Relaxed point defects in Na2Ta4O11 (R-3c)

Each is one defect in a periodic cell, named by the atoms that it adds and removes. Nearby atoms may have rearranged, and its site needn't be the most stable one. Unless it was free, the lattice is the bulk crystal's, which may come from another functional.

O in place of one Ta atom (Na12O67Ta23, charge -4, atomic moments summing to 0.9 μB), loosely relaxed in r2SCAN:
102
Lattice="-9.318 -5.3797 0 -9.318 5.3797 0 -3.106 -1.7932 -12.2283" pbc="T T T"
Na -9.447 -5.367 -12.2
Ta -15.546 -1.823 -12.214
Ta -9.334 -1.781 -12.219
Na -6.155 -0.107 -12.184
Na -6.42 -3.673 -12.068
Na -12.33 -0.096 -12.114
O -5.232 -1.958 -11.153
O -11.287 1.77 -11.157
O -11.473 -5.304 -11.143
O -14.607 -3.105 -11.066
O -17.159 -1.941 -11.075
O -10.95 -1.926 -11.071
O -14.884 -0.32 -11.071
O -8.643 -0.317 -11.068
O -8.433 -3.123 -11.046
O -12.507 -3.495 -9.469
O -15.609 1.673 -9.464
O -9.213 1.806 -9.468
Ta -11.673 -5.352 -9.374
Ta -5.09 -2.049 -9.369
Ta -11.229 2.005 -9.392
O -13.912 -5.407 -9.282
O -19.494 -1.429 -9.261
O -13.227 1.425 -9.258
O -13.071 -1.178 -9.152
Ta -14.568 -0.014 -9.154
O -10.188 -3.907 -9.071
Ta -14.472 -3.509 -9.104
Ta -8.229 -3.383 -9.091
Ta -11.257 -1.973 -9.108
Ta -17.552 -1.859 -9.139
O -7.073 -1.453 -9.109
O -17.368 0.026 -9.104
O -10.748 0 -9.077
Ta -8.505 -0.04 -9.128
O -6.923 1.155 -9.111
O -3.121 -1.802 -9.004
O -15.543 -1.78 -8.82
O -9.332 -1.786 -8.598
O -5.292 -2.245 -7.259
O -11.773 -5.087 -7.231
O -14.12 -3.461 -7.215
O -7.88 -3.455 -7.162
O -17.668 -2.206 -7.207
O -11.537 -2.196 -7.177
O -14.8 0.285 -7.232
O -8.586 0.321 -7.169
O -10.944 1.965 -7.211
Na -3.166 -1.814 -6.338
Ta -9.376 1.8 -6.171
Ta -12.341 -3.667 -6.107
Ta -6.177 -3.56 -6.124
Na -9.364 -1.799 -6.069
Na -15.498 -1.738 -6.072
Na -12.404 -0.014 -6.113
Na -6.209 0.002 -6.136
Na -9.237 -5.29 -5.976
O -10.796 -3.705 -5.011
O -13.181 -2.106 -5.021
O -6.878 -2.027 -4.993
O -4.054 0.422 -4.96
O -16.396 0.485 -5.017
O -10.227 0.466 -4.996
O -7.677 1.642 -4.961
O -13.834 1.706 -5.037
O -9.96 3.326 -4.948
O -12.403 0.005 -3.545
O -9.268 -5.299 -3.415
O -6.163 0.013 -3.385
O -11.548 2.138 -3.172
O -17.153 -1.752 -3.072
Ta -13.263 -1.765 -3.131
O -10.921 -1.751 -3.118
Ta -7.137 -1.749 -3.078
O -8.582 -0.436 -3.065
O -14.678 -0.342 -3.143
Ta -10.474 0.221 -3.052
Ta -13.505 1.611 -3.095
Ta -7.31 1.687 -3.08
Ta -10.048 3.617 -3.061
O -8.523 -3.11 -3.006
O -14.844 -2.966 -3.02
O -4.37 -1.796 -3.05
Ta -4.177 0.092 -3.037
Ta -10.473 -3.747 -2.869
O -2.196 -0.372 -2.934
Ta -16.631 0.263 -2.939
O -6.138 -3.454 -2.78
O -12.496 -3.582 -2.738
O -9.272 1.82 -2.587
O -16.557 0.119 -1.154
O -10.402 -3.654 -1.09
O -13.104 -1.464 -1.144
O -6.852 -1.474 -1.144
O -10.793 0.15 -1.111
O -4.587 0.165 -1.109
O -13.339 1.344 -1.146
O -7.157 1.313 -1.118
O -10.649 3.369 -1.008
O -9.645 4.27 -1.017
Na -15.55 -1.698 -0.096
Na -9.425 -1.859 -0.005

O in place of one Ta atom (Na12O67Ta23, charge -6, atomic moments summing to 0.9 μB), loosely relaxed in r2SCAN:
102
Lattice="-9.318 -5.3797 0 -9.318 5.3797 0 -3.106 -1.7932 -12.2283" pbc="T T T"
Ta -9.31 -1.744 -12.179
Na -6.204 0.005 -12.194
O -11.248 -5.047 -11.187
O -17.143 -2.06 -11.16
O -14.951 -0.299 -11.154
O -11.165 1.461 -11.163
O -8.468 -3.175 -11.063
O -14.531 -3.071 -11.144
O -10.954 -1.818 -11.064
O -5.58 -1.839 -11.134
O -8.528 -0.35 -11.044
O -12.438 3.569 -10.427
Ta -11.642 -5.456 -9.484
O -12.338 -3.493 -9.451
Ta -11.339 2.024 -9.467
O -13.831 -5.31 -9.363
O -6.359 -3.556 -9.42
Ta -5.005 -1.977 -9.432
O -19.428 -1.517 -9.389
O -13.356 1.426 -9.377
O -9.3 1.654 -9.412
O -17.054 -0.091 -9.251
O -16.258 -3.945 -9.223
Ta -14.286 -3.339 -9.158
Ta -17.503 -2.106 -9.228
O -13.316 -1.359 -9.217
Ta -14.831 0.051 -9.226
Ta -8.349 -3.562 -9.125
Ta -11.344 -1.772 -9.116
Ta -8.27 -0.05 -9.056
O -10.032 -4.293 -8.961
O -6.791 -1.132 -8.881
O -11.203 0.056 -8.891
O -15.55 -1.793 -8.785
O -9.325 -1.785 -8.849
O -12.43 3.577 -8.442
O -11.725 -5.05 -7.272
O -17.684 -2.212 -7.258
O -14.837 0.267 -7.259
O -7.935 -3.462 -7.2
O -14.066 -3.446 -7.246
O -5.316 -2.304 -7.238
O -11.448 -2.197 -7.205
O -8.582 0.274 -7.178
O -10.94 1.937 -7.242
Na -12.375 0.028 -6.343
Ta -6.22 -3.588 -6.16
Na -15.516 -1.772 -6.168
Na -6.216 -0.065 -6.21
Ta -9.429 1.902 -6.158
Ta -12.289 -3.691 -6.147
Na -9.328 -1.785 -6.059
Na -12.452 3.555 -6.138
Na -9.284 -5.349 -6.04
O -13.127 -2.064 -5.073
O -10.765 -3.769 -5.01
O -6.894 -2.081 -5.006
O -10.268 0.44 -5.044
O -4.052 0.435 -5.02
O -16.482 0.463 -5.009
O -13.859 1.632 -5.044
O -7.663 1.645 -5.022
O -9.996 3.309 -5.003
O -12.409 -0.007 -3.471
O -6.185 -0.003 -3.482
O -9.321 -5.367 -3.237
Ta -13.349 -1.773 -3.202
O -10.744 -1.787 -3.214
O -14.776 -0.487 -3.199
O -11.65 2.273 -3.173
Ta -7.003 -1.804 -3.066
O -4.601 -1.76 -3.084
O -8.495 -0.458 -3.094
Ta -10.435 0.112 -3.141
Ta -4.224 0.21 -3.072
Ta -7.381 1.597 -3.132
Ta -13.492 1.656 -3.133
O -5.483 2.248 -3.106
O -8.461 -3.17 -2.977
O -2.321 -0.371 -2.971
O -7.844 3.552 -2.993
Ta -10.445 -3.75 -2.861
Ta -16.67 0.192 -2.917
Ta -10.13 3.592 -2.857
O -12.461 -3.524 -2.787
O -15.445 1.82 -2.759
O -9.325 1.725 -2.732
O -13.099 -1.487 -1.213
O -6.81 -1.453 -1.15
O -10.787 0.129 -1.185
O -4.611 0.215 -1.152
O -13.354 1.321 -1.19
O -7.149 1.283 -1.155
O -10.43 -3.597 -1.083
O -16.546 0.078 -1.126
O -10.292 3.552 -1.079
Na -15.573 -1.774 -0.158
Na -9.342 -1.8 -0.088
Ta -12.42 -0.049 -0.066
Na -12.403 3.587 -0.101
Na -6.227 -3.575 -0.045
Na -9.3 1.786 -0.046

Na in place of one O atom (Na13O65Ta24, charge +1), loosely relaxed in r2SCAN:
102
Lattice="-9.318 -5.3797 0 -9.318 5.3797 0 -3.106 -1.7932 -12.2283" pbc="T T T"
Na -18.579 -3.59 -12.219
Na -12.455 -3.537 -12.226
Ta -15.514 -1.823 -12.213
Na -15.56 1.744 -12.213
O -11.738 -5.608 -11.213
O -4.77 -1.942 -11.222
O -11.415 2.261 -11.214
O -14.621 -3.187 -11.115
O -8.403 -3.143 -11.148
O -17.155 -1.909 -11.111
O -10.972 -1.936 -11.14
O -14.776 -0.344 -11.124
O -8.652 -0.31 -11.137
O -12.517 -3.502 -9.581
O -15.553 1.679 -9.63
O -9.211 1.833 -9.597
Ta -11.694 -5.349 -9.269
Ta -5.037 -2.076 -9.295
O -7.019 -1.472 -9.251
Ta -11.218 2.058 -9.285
O -10.189 -3.946 -9.238
Ta -14.482 -3.542 -9.169
Ta -8.194 -3.378 -9.205
Ta -11.254 -1.967 -9.186
Ta -17.561 -1.832 -9.183
O -19.593 -1.421 -9.217
O -4.499 -0.115 -9.213
O -17.355 0.036 -9.152
Ta -14.543 -0.016 -9.19
O -10.757 0.041 -9.239
Ta -8.507 -0.028 -9.199
O -13.189 1.555 -9.249
O -13.031 -1.114 -9.137
O -6.888 1.091 -9.137
O -15.531 -1.796 -8.886
O -9.319 -1.793 -8.709
O -11.79 -5.114 -7.321
O -14.1 -3.466 -7.264
O -7.796 -3.427 -7.265
O -11.498 -2.285 -7.253
O -5.207 -2.271 -7.335
O -17.698 -2.204 -7.27
O -14.797 0.296 -7.281
O -8.67 0.334 -7.257
O -10.969 2.013 -7.326
Na -3.119 -1.786 -6.969
Na -15.537 -1.783 -6.199
Na -9.316 -1.797 -6.183
Ta -15.493 1.812 -6.154
Ta -9.352 1.811 -6.152
Ta -12.432 -3.615 -6.138
Na -18.602 0 -6.104
Na -12.448 -0.033 -6.099
Na -6.239 0.04 -6.095
O -10.808 -3.788 -5.044
O -13.118 -2.136 -5.02
O -6.839 -2.077 -5.041
O -4.032 0.389 -5.013
O -16.433 0.467 -5.04
O -10.312 0.496 -5.03
O -13.855 1.691 -5.004
O -7.726 1.664 -5.026
O -10.072 3.293 -5.015
Na -12.415 3.565 -4.749
O -18.625 -0.002 -3.508
O -12.438 -0.006 -3.482
O -6.209 0.012 -3.496
O -8.542 -3.132 -3.151
Ta -10.443 -3.751 -3.104
O -14.752 -3.142 -3.075
O -17.096 -1.791 -3.089
Ta -13.265 -1.799 -3.079
O -10.877 -1.794 -3.123
Ta -7.07 -1.783 -3.105
O -4.641 -1.792 -3.063
O -2.325 -0.458 -3.076
O -14.749 -0.435 -3.066
O -8.55 -0.443 -3.128
Ta -16.662 0.176 -3.107
Ta -10.461 0.17 -3.093
Ta -7.348 1.626 -3.093
O -11.648 2.231 -3.062
Ta -4.263 0.202 -3.025
Ta -13.584 1.575 -3.009
Ta -10.105 3.59 -3.028
O -12.416 -3.587 -2.69
O -6.223 -3.577 -2.693
O -9.316 1.782 -2.678
O -10.258 -4.047 -1.191
O -6.9 -1.476 -1.18
O -10.804 0.131 -1.157
O -17.017 0.189 -1.189
O -7.173 1.326 -1.167
O -13.101 -1.496 -1.147
O -4.587 0.17 -1.128
O -13.38 1.332 -1.106
O -9.971 3.89 -1.138
Na -6.247 -3.545 -0.06
Na -9.3 1.79 -0.063
Na -3.095 1.76 -0.063
Ta -9.297 -5.344 -0.032
Ta -6.246 -0.001 -0.014

Na in place of one O atom (Na13O65Ta24, charge +3), loosely relaxed in r2SCAN:
102
Lattice="-9.318 -5.3797 0 -9.318 5.3797 0 -3.106 -1.7932 -12.2283" pbc="T T T"
Na -12.389 -3.569 -12.155
Ta -15.56 -1.834 -12.205
Ta -9.35 -1.734 -12.203
Na -12.434 -0.019 -12.167
Na -9.343 1.78 -12.175
Ta -12.456 3.485 -12.226
Na -9.27 -5.337 -12.108
Na -15.502 1.701 -12.121
O -11.716 -5.744 -11.18
O -14.578 -3.187 -11.131
O -8.36 -3.097 -11.131
O -17.145 -2.001 -11.072
O -4.717 -1.999 -11.113
O -10.93 -1.919 -11.07
O -14.838 -0.366 -11.083
O -8.616 -0.275 -11.072
O -11.487 2.172 -11.098
O -12.403 -3.599 -9.624
O -15.511 1.768 -9.586
O -9.313 1.784 -9.498
O -13.923 -5.415 -9.218
Ta -11.611 -5.406 -9.239
Ta -14.381 -3.446 -9.21
Ta -8.15 -3.376 -9.211
Ta -5.052 -2.003 -9.161
O -6.965 -1.39 -9.162
O -19.397 -1.294 -9.182
O -17.072 0.011 -9.151
Ta -14.687 -0.042 -9.164
Ta -8.423 -0.002 -9.161
Ta -11.305 1.893 -9.184
O -10.084 -4.018 -9.124
Ta -11.28 -1.99 -9.124
Ta -17.528 -1.934 -9.137
O -13.206 -1.399 -9.12
O -10.907 -0.031 -9.119
O -13.215 1.314 -9.148
O -6.934 1.267 -9.134
O -15.538 -1.836 -8.75
O -12.4 3.549 -8.793
O -9.293 -1.781 -8.747
O -11.791 -5.084 -7.282
O -14.018 -3.499 -7.254
O -7.808 -3.42 -7.236
O -17.74 -2.262 -7.217
O -11.43 -2.309 -7.184
O -5.231 -2.254 -7.22
O -14.851 0.281 -7.21
O -8.581 0.296 -7.161
O -10.982 1.913 -7.211
Na -9.612 -4.775 -6.872
Na -15.237 -1.875 -6.297
Na -6.106 -0.076 -6.25
Na -12.373 3.583 -6.185
Ta -12.448 -3.629 -6.11
Na -9.255 -1.728 -6.121
Na -12.424 -0.015 -6.055
Ta -9.407 1.711 -6.132
Ta -15.498 1.78 -6.128
Na -17.643 -1.135 -5.344
O -10.753 -3.881 -4.982
O -13.168 -2.122 -4.98
O -6.864 -2.099 -4.957
O -4.066 0.436 -4.972
O -10.258 0.412 -4.949
O -16.414 0.505 -4.905
O -13.899 1.627 -4.936
O -7.77 1.986 -4.874
O -10.18 3.21 -4.946
O -6.159 0.047 -3.524
O -18.459 -0.256 -3.36
O -12.418 -0.096 -3.395
Ta -10.434 -3.742 -3.082
O -8.459 -3.219 -3.05
Ta -13.456 -1.789 -3.059
Ta -6.976 -1.746 -3.061
O -8.462 -0.396 -3.068
O -15.126 -2.78 -3.029
O -10.619 -1.837 -3.042
O -4.666 -1.809 -3.04
O -2.332 -0.431 -3.025
O -14.792 -0.263 -3.014
Ta -10.433 0.103 -2.997
Ta -4.183 0.096 -3.046
Ta -13.588 1.544 -3.016
Ta -7.378 1.461 -3.044
O -11.723 2.164 -2.974
Ta -10.366 3.516 -3.032
Ta -16.654 0.445 -2.939
O -12.484 -3.532 -2.777
O -9.268 1.867 -2.702
O -6.192 -3.462 -2.419
O -10.255 -4.159 -1.194
O -13.118 -1.512 -1.158
O -4.636 0.274 -1.181
O -6.916 -1.38 -1.13
O -16.961 -0.128 -1.147
O -10.768 0.15 -1.115
O -13.368 1.308 -1.071
O -7.204 1.41 -1.092
O -10.062 3.802 -1.107
Na -12.418 -3.572 -0.012

Na in place of one O atom (Na13O65Ta24, charge +2, atomic moments summing to 0.6 μB), loosely relaxed in r2SCAN:
102
Lattice="-9.318 -5.3797 0 -9.318 5.3797 0 -3.106 -1.7932 -12.2283" pbc="T T T"
Ta -15.511 -1.82 -12.212
O -11.753 -5.639 -11.181
O -4.746 -1.942 -11.189
O -11.439 2.283 -11.178
O -14.625 -3.189 -11.106
O -8.405 -3.143 -11.14
O -17.156 -1.901 -11.101
O -10.968 -1.933 -11.134
O -14.767 -0.344 -11.113
O -8.648 -0.312 -11.133
O -12.523 -3.485 -9.588
O -15.567 1.661 -9.63
O -9.195 1.831 -9.604
Ta -11.629 -5.283 -9.268
O -10.201 -3.934 -9.253
Ta -5.136 -2.052 -9.296
O -7.02 -1.48 -9.27
O -10.742 0.043 -9.258
Ta -11.19 1.966 -9.283
Ta -14.488 -3.549 -9.167
Ta -8.196 -3.388 -9.206
Ta -11.257 -1.966 -9.187
Ta -17.561 -1.826 -9.179
O -19.646 -1.443 -9.184
O -4.454 -0.147 -9.182
Ta -14.528 -0.014 -9.185
Ta -8.503 -0.024 -9.206
O -13.181 1.606 -9.209
O -13.001 -1.073 -9.129
O -17.424 0.036 -9.142
O -6.865 1.05 -9.134
O -15.528 -1.792 -8.894
O -9.318 -1.792 -8.733
O -11.781 -5.119 -7.326
O -14.092 -3.458 -7.271
O -7.788 -3.412 -7.281
O -11.489 -2.295 -7.266
O -5.206 -2.257 -7.34
O -17.694 -2.217 -7.279
O -14.806 0.3 -7.287
O -8.682 0.331 -7.273
O -10.978 2.003 -7.331
Na -3.114 -1.787 -6.979
Na -15.535 -1.782 -6.178
Na -9.314 -1.797 -6.172
Ta -12.436 -3.613 -6.128
Na -18.6 -0.003 -6.093
Na -12.451 -0.032 -6.071
Na -6.232 0.041 -6.075
Ta -15.491 1.814 -6.143
Ta -9.346 1.805 -6.142
O -10.805 -3.785 -5.046
O -13.114 -2.139 -5.021
O -6.844 -2.078 -5.042
O -4.027 0.39 -5.016
O -16.436 0.473 -5.045
O -10.307 0.491 -5.032
O -13.858 1.696 -5.009
O -7.728 1.659 -5.029
O -10.074 3.291 -5.023
Na -12.421 3.568 -4.757
O -18.625 -0.002 -3.507
O -12.44 -0.006 -3.483
O -6.208 0.013 -3.496
Ta -10.445 -3.748 -3.112
O -14.751 -3.14 -3.075
O -8.543 -3.132 -3.146
O -17.097 -1.791 -3.093
Ta -13.264 -1.799 -3.074
O -10.879 -1.794 -3.123
Ta -7.072 -1.782 -3.105
O -4.64 -1.792 -3.063
O -2.324 -0.459 -3.079
O -14.749 -0.434 -3.072
O -8.551 -0.443 -3.124
Ta -16.659 0.176 -3.112
Ta -10.462 0.17 -3.093
Ta -7.347 1.627 -3.089
O -11.647 2.229 -3.07
Ta -4.262 0.2 -3.023
Ta -13.583 1.576 -3.008
Ta -10.106 3.588 -3.038
O -12.416 -3.587 -2.688
O -6.224 -3.577 -2.693
O -9.316 1.783 -2.68
O -10.26 -4.039 -1.185
O -6.901 -1.476 -1.176
O -10.808 0.129 -1.156
O -17.009 0.183 -1.183
O -7.172 1.329 -1.164
O -13.105 -1.488 -1.144
O -4.585 0.167 -1.124
O -13.376 1.333 -1.104
O -9.979 3.885 -1.136
Ta -9.301 -5.346 -0.064
Na -12.417 -3.602 -0.087
Na -6.233 -3.548 -0.083
Na -9.314 1.777 -0.092
Na -15.469 -1.789 -0.012
Na -9.355 -1.745 -0.02
Ta -6.246 -0.004 -0.025
Na -12.452 3.526 -0.009

Na in place of one Ta atom (Na13O66Ta23, charge -4), loosely relaxed in r2SCAN:
102
Lattice="-9.318 -5.3797 0 -9.318 5.3797 0 -3.106 -1.7932 -12.2283" pbc="T T T"
Na -9.393 -5.362 -12.208
Ta -9.319 -1.763 -12.215
Na -6.18 -0.074 -12.17
Na -12.371 0.051 -12.219
O -11.512 -5.4 -11.131
O -14.563 -3.094 -11.089
O -8.378 -3.118 -11.081
O -17.143 -1.994 -11.1
O -10.946 -1.943 -11.085
O -5.104 -1.897 -11.113
O -14.895 -0.308 -11.099
O -8.646 -0.309 -11.073
O -11.342 1.894 -11.141
O -12.434 -3.53 -9.498
O -15.584 1.755 -9.488
O -9.268 1.769 -9.491
Ta -11.595 -5.375 -9.332
Ta -5.088 -1.977 -9.302
Ta -11.277 1.964 -9.342
O -13.932 -5.362 -9.195
Ta -17.511 -1.966 -9.165
O -19.427 -1.406 -9.216
O -13.186 -1.295 -9.153
O -17.166 -0.019 -9.166
Ta -14.677 0.008 -9.172
O -13.236 1.368 -9.213
O -10.103 -4.026 -9.091
Ta -14.387 -3.424 -9.123
Ta -8.223 -3.437 -9.143
Ta -11.286 -1.933 -9.139
O -6.998 -1.338 -9.088
O -10.876 -0.008 -9.086
Ta -8.446 -0.015 -9.099
O -6.948 1.314 -9.142
O -12.426 3.579 -8.948
O -15.535 -1.787 -8.789
O -9.322 -1.797 -8.748
O -11.756 -5.097 -7.234
O -14.061 -3.409 -7.221
O -7.873 -3.434 -7.207
O -5.267 -2.271 -7.233
O -17.661 -2.246 -7.227
O -11.464 -2.231 -7.207
O -14.853 0.274 -7.231
O -8.626 0.291 -7.199
O -10.963 1.96 -7.234
Na -12.451 3.564 -6.262
Ta -12.329 -3.657 -6.112
Na -15.509 -1.776 -6.114
Na -9.326 -1.789 -6.09
Na -12.413 -0.006 -6.139
Na -6.231 -0.018 -6.115
Ta -15.529 1.793 -6.115
Ta -9.41 1.863 -6.118
Na -9.288 -5.358 -5.967
O -10.777 -3.755 -4.997
O -13.114 -2.085 -5.03
O -6.886 -2.068 -4.998
O -10.275 0.437 -5.023
O -16.473 0.478 -4.997
O -4.079 0.452 -5.003
O -13.867 1.64 -5.022
O -7.679 1.615 -5.008
O -9.983 3.302 -4.998
O -12.417 0.003 -3.481
O -6.205 -0.007 -3.441
O -9.313 -5.374 -3.281
O -14.791 -3.108 -3.087
Ta -13.293 -1.779 -3.13
O -10.863 -1.786 -3.143
Ta -7.063 -1.803 -3.057
O -4.574 -1.775 -3.063
O -14.742 -0.455 -3.141
O -8.554 -0.5 -3.076
Ta -10.453 0.139 -3.091
Ta -4.228 0.172 -3.065
Ta -13.517 1.642 -3.087
Ta -7.353 1.631 -3.107
O -11.637 2.233 -3.138
O -8.503 -3.162 -3.016
O -2.313 -0.388 -3.013
O -7.807 3.568 -3.033
Ta -10.462 -3.759 -2.89
Ta -16.652 0.183 -2.929
Ta -10.144 3.581 -2.901
O -12.472 -3.563 -2.738
O -6.156 -3.549 -2.741
O -9.306 1.736 -2.731
O -13.094 -1.485 -1.156
O -10.397 -3.689 -1.089
O -6.845 -1.486 -1.131
O -16.636 0.103 -1.116
O -10.794 0.149 -1.145
O -4.598 0.2 -1.129
O -13.363 1.324 -1.148
O -7.176 1.3 -1.14
O -10.229 3.604 -1.099
Na -15.56 -1.721 -0.059
Na -9.369 -1.846 -0.009
Ta -12.422 -0.032 -0.014
Na -12.346 3.567 -0.022
Na -9.316 5.379 -0.001

Na in place of one Ta atom (Na13O66Ta23, charge -3, atomic moments summing to 0.8 μB), loosely relaxed in r2SCAN:
102
Lattice="-9.318 -5.3797 0 -9.318 5.3797 0 -3.106 -1.7932 -12.2283" pbc="T T T"
Na -9.348 -5.361 -12.196
Ta -9.313 -1.761 -12.205
Na -12.385 0.043 -12.227
Na -6.209 -0.044 -12.189
O -11.497 -5.409 -11.139
O -14.563 -3.097 -11.103
O -8.372 -3.119 -11.081
O -17.142 -1.992 -11.101
O -10.939 -1.945 -11.079
O -5.098 -1.891 -11.1
O -14.897 -0.305 -11.107
O -8.633 -0.311 -11.063
O -11.331 1.909 -11.141
O -6.253 -3.61 -9.521
O -12.431 -3.534 -9.507
O -9.258 1.77 -9.489
O -13.923 -5.378 -9.252
Ta -11.583 -5.375 -9.332
Ta -11.264 1.968 -9.337
Ta -17.505 -1.962 -9.163
Ta -5.072 -1.984 -9.242
O -19.417 -1.403 -9.222
O -13.185 -1.295 -9.165
O -17.163 -0.008 -9.169
Ta -14.668 0.009 -9.189
O -13.236 1.383 -9.216
O -10.101 -4.015 -9.086
Ta -14.386 -3.408 -9.139
Ta -8.217 -3.429 -9.146
Ta -11.279 -1.935 -9.136
O -6.985 -1.342 -9.066
O -10.875 -0.003 -9.078
Ta -8.435 -0.011 -9.087
O -6.935 1.314 -9.143
O -12.413 3.581 -8.934
O -15.528 -1.778 -8.791
O -9.315 -1.792 -8.74
O -11.763 -5.104 -7.238
O -14.064 -3.442 -7.243
O -7.857 -3.425 -7.213
O -5.253 -2.258 -7.221
O -17.654 -2.241 -7.229
O -11.472 -2.237 -7.21
O -14.856 0.293 -7.247
O -8.61 0.3 -7.188
O -10.961 1.97 -7.223
Na -12.435 3.571 -6.221
Ta -12.328 -3.666 -6.112
Ta -6.21 -3.586 -6.117
Na -15.503 -1.788 -6.13
Na -9.332 -1.789 -6.09
Na -12.408 -0.006 -6.141
Na -6.238 -0.006 -6.101
Ta -9.412 1.872 -6.119
Na -9.306 -5.365 -6.009
O -10.78 -3.764 -5.007
O -13.129 -2.094 -5.04
O -6.884 -2.088 -4.981
O -10.267 0.443 -5.019
O -4.086 0.447 -5.001
O -16.487 0.464 -5.011
O -13.884 1.63 -5.015
O -7.675 1.651 -4.985
O -9.975 3.31 -4.992
O -12.424 -0.002 -3.489
O -6.211 -0.016 -3.439
O -9.327 -5.376 -3.296
O -10.864 -1.791 -3.151
O -14.755 -0.452 -3.164
O -14.804 -3.108 -3.087
Ta -13.304 -1.783 -3.142
O -4.578 -1.787 -3.06
O -8.555 -0.5 -3.064
Ta -10.46 0.141 -3.094
Ta -4.235 0.168 -3.067
Ta -13.523 1.634 -3.083
Ta -7.353 1.612 -3.09
O -11.64 2.221 -3.144
O -8.503 -3.179 -3.014
Ta -7.072 -1.803 -3.04
O -2.323 -0.391 -3.008
Ta -16.668 0.192 -2.998
O -7.816 3.586 -2.972
Ta -10.476 -3.762 -2.893
Ta -10.158 3.58 -2.898
O -12.482 -3.564 -2.74
O -9.308 1.74 -2.724
O -15.488 1.814 -2.704
O -13.106 -1.483 -1.166
O -10.8 0.152 -1.15
O -10.408 -3.703 -1.089
O -6.842 -1.49 -1.122
O -16.643 0.094 -1.132
O -4.598 0.198 -1.129
O -13.368 1.324 -1.148
O -7.177 1.302 -1.127
O -10.241 3.614 -1.091
Na -15.529 -1.753 -0.038
Na -9.355 -1.837 -0.003
Ta -12.426 -0.034 -0.023
Na -0.001 -0.001 0
Na -12.39 3.567 -0.032

Ta in place of one O atom (Na12O65Ta25, charge +1), loosely relaxed in r2SCAN:
102
Lattice="-9.318 -5.3797 0 -9.318 5.3797 0 -3.106 -1.7932 -12.2283" pbc="T T T"
Na -9.275 -5.324 -12.162
Na -12.437 -3.583 -12.182
Ta -3.211 -1.786 -12.157
Na -15.539 1.784 -12.168
Na -9.346 1.783 -12.203
O -11.756 -5.686 -11.104
O -14.597 -3.162 -11.113
O -8.364 -3.129 -11.11
O -17.162 -1.981 -11.064
O -10.927 -1.984 -11.106
O -4.776 -1.927 -11.075
O -14.877 -0.311 -11.134
O -8.593 -0.302 -11.095
O -11.485 2.239 -11.105
O -12.423 -3.593 -9.583
O -6.217 -3.59 -9.583
O -9.314 1.793 -9.501
Ta -11.59 -5.385 -9.164
Ta -14.406 -3.467 -9.196
Ta -8.183 -3.414 -9.181
Ta -11.304 -1.955 -9.177
O -13.188 -1.325 -9.214
O -17.092 -0.01 -9.173
Ta -14.675 -0.008 -9.225
O -10.877 0 -9.207
Ta -8.464 -0.021 -9.193
O -13.216 1.358 -9.214
Ta -11.304 1.955 -9.216
O -10.081 -4.065 -9.122
Ta -17.499 -1.956 -9.128
Ta -5.09 -1.994 -9.089
O -19.421 -1.353 -9.143
O -6.991 -1.369 -9.117
O -4.663 -0.027 -9.149
O -6.988 1.317 -9.115
O -15.517 -1.809 -8.777
O -9.324 -1.802 -8.788
O -12.426 3.576 -8.76
O -14.011 -3.435 -7.275
O -14.817 0.319 -7.29
O -11.757 -5.07 -7.237
O -7.851 -3.469 -7.231
O -5.266 -2.314 -7.201
O -17.7 -2.207 -7.162
O -11.471 -2.236 -7.245
O -8.664 0.245 -7.222
O -11.037 1.896 -7.233
Na -9.484 -5.109 -6.597
Na -15.147 -1.723 -6.442
Ta -9.434 1.684 -6.204
Ta -12.423 -3.564 -6.102
Na -9.312 -1.828 -6.14
Na -3.102 -1.767 -6.121
Na -12.405 0.013 -6.056
Na -6.214 0.005 -6.068
Ta -15.551 1.688 -6.084
O -16.447 0.23 -5.06
O -10.759 -3.715 -5.036
O -6.913 -2.163 -5.002
O -13.162 -2.078 -5.009
O -10.27 0.464 -4.976
O -4.05 0.488 -5.008
O -13.927 1.562 -4.979
O -7.738 1.733 -5.017
O -10.048 3.28 -5.024
Ta -17.397 -1.625 -4.591
O -18.563 -0.026 -3.536
O -6.18 0.012 -3.538
O -12.428 -0.054 -3.438
Ta -10.457 -3.751 -3.095
Ta -13.408 -1.769 -3.055
O -10.725 -1.808 -3.073
O -4.507 -1.769 -3.106
Ta -7.038 -1.737 -3.1
O -8.519 -0.427 -3.098
O -2.266 -0.321 -3.089
Ta -4.194 0.165 -3.069
Ta -13.506 1.618 -3.061
O -11.619 2.148 -3.109
O -8.496 -3.183 -3.017
O -14.858 -3.059 -3.021
O -14.819 -0.409 -2.985
Ta -10.453 0.14 -3.011
Ta -7.381 1.582 -2.978
Ta -10.199 3.57 -2.947
Ta -16.704 0.367 -2.82
O -12.442 -3.525 -2.708
O -6.135 -3.475 -2.681
O -9.318 1.771 -2.533
O -6.861 -1.45 -1.158
O -10.247 -4.081 -1.149
O -13.128 -1.507 -1.124
O -10.809 0.106 -1.102
O -4.585 0.188 -1.149
O -13.386 1.314 -1.119
O -16.966 0.051 -1.01
O -7.148 1.413 -1.024
O -10.063 3.881 -1.035
Na -12.452 -3.569 -0.085
Ta -12.465 -0.033 -0.001
Ta -6.212 0.014 -0.013
Na -9.33 1.778 -0.001
